Relaxed structures from a DFT study of F on O's site in a stack of monoclinic HfO2(010) between TiN(001) electrodes with 3.7 more O per nm²

They can include metastable forms and reference structures, such as a clean host or a free molecule. Learned potentials proposed many of the starting structures, and made any amorphous part.

A periodic cell (Hf56N60O120Ti60), relaxed in HSE06:
296
Lattice="10.59 0 0 3.6134 10.0883 0 -0.6001 1.0899 30.2853" pbc="T T T"
N 8.746 0.349 0.042
Ti 6.756 0.857 0.017
Ti 9.119 2.573 -0.003
Ti 4.936 3.262 0.013
Ti 3.309 5.914 0.004
Ti 12.002 8.258 0.016
N 4.668 1.224 0.133
N 7.02 2.886 0.134
N 2.932 3.757 0.11
N 11.79 6.214 0.121
N 7.654 7.096 0.125
N 3.519 7.972 0.11
N 5.904 9.668 0.125
N 11.138 2.072 0.154
N 9.393 4.548 0.165
N 5.297 5.446 0.193
N 10.008 8.748 0.165
N 6.718 0.796 2.111
N 2.601 1.645 2.12
N 9.084 2.474 2.122
N 4.966 3.318 2.122
N 11.458 4.157 2.129
N 3.234 5.853 2.126
N 9.704 6.658 2.122
N 5.596 7.545 2.111
N 12.063 8.345 2.116
N 7.963 9.203 2.145
N 3.839 10.052 2.108
Ti 8.764 0.36 2.196
Ti 4.669 1.201 2.212
Ti 11.136 2.077 2.2
Ti 7.02 2.917 2.221
Ti 2.916 3.755 2.212
Ti 9.396 4.571 2.224
N 7.335 4.999 2.153
Ti 5.292 5.44 2.228
Ti 11.768 6.235 2.222
Ti 7.646 7.101 2.222
Ti 3.535 7.955 2.215
Ti 10.004 8.758 2.218
Ti 5.906 9.637 2.211
Ti 5.598 7.543 4.241
Ti 12.062 8.38 4.239
N 8.769 0.378 4.271
Ti 6.719 0.792 4.262
N 4.657 1.219 4.27
Ti 2.595 1.646 4.279
N 11.135 2.06 4.27
Ti 9.085 2.463 4.264
N 7.026 2.894 4.277
Ti 4.964 3.309 4.251
N 2.915 3.746 4.266
Ti 11.455 4.146 4.303
N 9.393 4.572 4.273
Ti 7.33 4.983 4.3
N 5.282 5.425 4.275
Ti 3.235 5.85 4.274
N 11.759 6.263 4.27
Ti 9.693 6.676 4.266
N 7.645 7.101 4.266
N 3.534 7.954 4.268
N 10.012 8.78 4.275
Ti 7.963 9.217 4.289
N 5.901 9.633 4.263
Ti 3.842 10.064 4.277
Ti 8.768 0.361 6.34
Ti 4.645 1.237 6.328
Ti 0.55 2.078 6.345
Ti 7.021 2.889 6.33
Ti 2.924 3.768 6.322
Ti 9.392 4.572 6.326
Ti 5.282 5.426 6.319
Ti 11.75 6.292 6.319
Ti 7.635 7.087 6.312
Ti 3.531 7.955 6.317
Ti 10.011 8.772 6.329
Ti 5.908 9.609 6.32
N 6.713 0.793 6.421
N 2.596 1.643 6.43
N 9.089 2.475 6.433
N 4.964 3.323 6.396
N 11.455 4.181 6.424
N 7.331 4.981 6.43
N 3.224 5.869 6.418
N 9.693 6.674 6.414
N 5.592 7.528 6.387
N 12.059 8.369 6.412
N 7.961 9.208 6.419
N 3.843 10.052 6.419
N 7.63 7.08 8.348
N 8.766 0.366 8.387
N 4.646 1.214 8.407
N 7.024 2.858 8.416
N 2.92 3.779 8.376
N 9.408 4.555 8.431
N 5.274 5.43 8.415
N 11.727 6.312 8.42
N 3.534 7.978 8.376
N 9.995 8.77 8.43
N 5.907 9.641 8.407
Ti 2.559 1.581 8.524
N 0.568 2.09 8.502
Ti 11.515 4.269 8.524
Ti 7.291 4.908 8.549
Ti 3.269 5.957 8.549
Ti 9.618 6.613 8.537
Ti 7.991 9.264 8.528
Ti 3.808 9.953 8.543
Ti 6.757 0.858 8.551
Ti 9.167 2.51 8.593
Ti 4.853 3.339 8.601
Ti 5.707 7.507 8.594
Ti 11.952 8.343 8.668
O 4.828 3.257 10.4
O 3.214 6.373 10.43
O 9.253 6.651 10.422
O 5.791 7.602 10.394
O 7.001 0.92 10.517
O 9.345 2.264 10.526
O 1.221 4.305 10.474
O 7.305 4.527 10.458
O 8.182 9.327 10.484
O 3.584 9.823 10.494
O 2.356 1.52 10.556
O 11.704 8.563 10.562
Hf 0.68 2.51 11.251
Hf 6.424 2.733 11.388
Hf 9.782 8.352 11.418
Hf 4.219 8.032 11.456
Hf 12.418 10.448 11.601
Hf 7.115 10.485 11.869
Hf 2.564 5.234 11.97
Hf 8.084 5.62 11.953
O 5.115 1.481 12.483
O 10.359 1.411 12.679
O 5.631 9.149 12.736
O 4.137 6.513 12.758
O 9.569 6.796 12.801
O 1.159 3.888 12.932
O 6.538 4.097 12.942
O 2.96 9.046 12.937
O 10.979 9.269 12.903
O 7.701 1.701 12.98
O 9.099 4.281 13.016
O 8.334 9.15 13.035
O 3.763 4.082 13.089
O 12.173 6.481 13.178
O 6.862 6.596 13.175
O 2.462 1.477 13.278
Hf 5.242 5.383 13.995
Hf 10.567 5.422 14.007
Hf 4.427 10.419 14.008
Hf 9.722 10.518 13.997
Hf 7.907 3.222 14.432
Hf 7.052 8.189 14.445
Hf 12.326 8.201 14.426
Hf 2.572 3.134 14.49
O 6.208 2.123 15.116
O 0.892 2.033 15.202
O 5.373 7.115 15.161
O 10.696 7.118 15.203
O 1.37 4.535 15.548
O 9.332 4.53 15.525
O 3.175 9.548 15.481
O 5.845 9.562 15.518
O 8.497 9.598 15.511
O 11.13 9.603 15.52
O 4.042 4.528 15.555
O 6.691 4.553 15.562
O 3.564 2.065 15.904
O 8.827 2.069 15.853
O 2.712 7.106 15.855
O 8.014 7.126 15.863
Hf 10.531 3.136 16.601
Hf 5.254 3.151 16.612
Hf 4.4 8.17 16.588
Hf 9.706 8.203 16.593
Hf 2.649 5.416 17.035
Hf 7.948 5.425 17.047
Hf 7.112 10.453 17.034
Hf 12.394 10.466 17.032
O 5.207 1.427 17.729
O 10.471 1.432 17.74
O 4.344 6.48 17.743
O 9.641 6.49 17.742
O 1.211 4.034 18.079
O 6.51 4.04 18.09
O 3.016 9.073 18.141
O 5.668 9.078 18.063
O 8.317 9.072 18.15
O 10.967 9.088 18.068
O 3.862 4.028 18.163
O 9.15 4.037 18.16
O 2.551 1.429 18.502
O 7.846 1.441 18.5
O 6.995 6.484 18.496
O 12.294 6.478 18.5
Hf 5.287 5.416 19.201
Hf 10.582 5.421 19.197
Hf 4.449 10.457 19.187
Hf 9.749 10.465 19.199
Hf 2.579 3.151 19.626
Hf 7.879 3.158 19.638
Hf 7.041 8.2 19.624
Hf 12.336 8.195 19.628
O 0.869 2.087 20.326
O 6.163 2.099 20.323
O 5.333 7.132 20.329
O 10.624 7.138 20.325
O 4.011 4.544 20.675
O 9.312 4.543 20.684
O 3.178 9.58 20.665
O 5.818 9.576 20.735
O 8.466 9.588 20.663
O 11.117 9.582 20.746
O 1.361 4.528 20.757
O 6.66 4.538 20.763
O 3.508 2.101 21.096
O 8.833 2.096 21.085
O 2.687 7.127 21.083
O 7.984 7.137 21.082
Hf 5.216 3.163 21.792
Hf 10.524 3.15 21.793
Hf 4.38 8.191 21.778
Hf 9.679 8.2 21.79
Hf 2.622 5.413 22.232
Hf 7.928 5.446 22.236
Hf 7.074 10.465 22.213
Hf 12.387 10.48 22.224
O 5.151 1.464 22.922
O -0.113 1.46 22.973
O 4.314 6.49 22.962
O 9.617 6.51 22.97
O 1.198 4.013 23.305
O 3.831 4.018 23.315
O 6.483 4.053 23.308
O 9.154 4.069 23.344
O 2.996 9.086 23.3
O 5.637 9.063 23.263
O 8.287 9.088 23.27
O 10.958 9.081 23.277
O 7.822 1.495 23.623
O 1.632 6.498 23.622
O 2.507 1.404 23.709
O 6.955 6.501 23.664
Hf 9.756 10.482 24.335
Hf 5.276 5.427 24.38
Hf 10.593 5.415 24.399
Hf 4.421 10.394 24.393
Hf 2.606 3.099 24.828
Hf 7.901 3.197 24.817
Hf 7.086 8.232 24.831
Hf 12.352 8.194 24.818
O 6.258 2.048 25.552
O 10.745 7.135 25.647
O 5.466 7.019 25.651
O 8.565 9.534 25.736
O 1.015 1.827 25.846
O 3.995 4.466 25.791
O 3.229 9.335 25.809
O 1.349 4.347 25.922
O 9.368 4.57 25.889
O 5.791 9.519 25.883
O 11.17 9.727 25.893
O 2.759 6.82 26.024
O 8.948 2.117 26.144
O 6.697 4.466 26.089
O 8.191 7.103 26.067
O 3.602 2.047 26.341
Hf 4.245 7.996 26.873
Hf 9.765 8.381 26.855
Hf 5.213 3.132 26.957
Hf 10.499 3.167 27.225
Hf 2.546 5.264 27.407
Hf 8.108 5.583 27.369
Hf 5.906 10.883 27.436
Hf 8.031 1.019 27.569
O 9.954 1.264 28.299
O 6.358 2.009 28.271
O 1.712 2.606 28.308
O 8.743 3.793 28.331
O 4.146 4.288 28.342
O 11.214 5.053 28.263
O 6.536 6.014 28.432
O 3.075 6.965 28.404
O 9.114 7.243 28.396
O 5.023 9.09 28.368
O 11.105 9.313 28.351
O 7.501 10.359 28.426
Ti 10.965 5.274 30.157
Ti 6.62 6.109 30.232
Ti 7.475 10.277 30.225
Ti 3.159 11.106 30.231
Ti 1.956 2.669 30.276
Ti 9.059 7.659 30.277
Ti 5.036 8.709 30.277
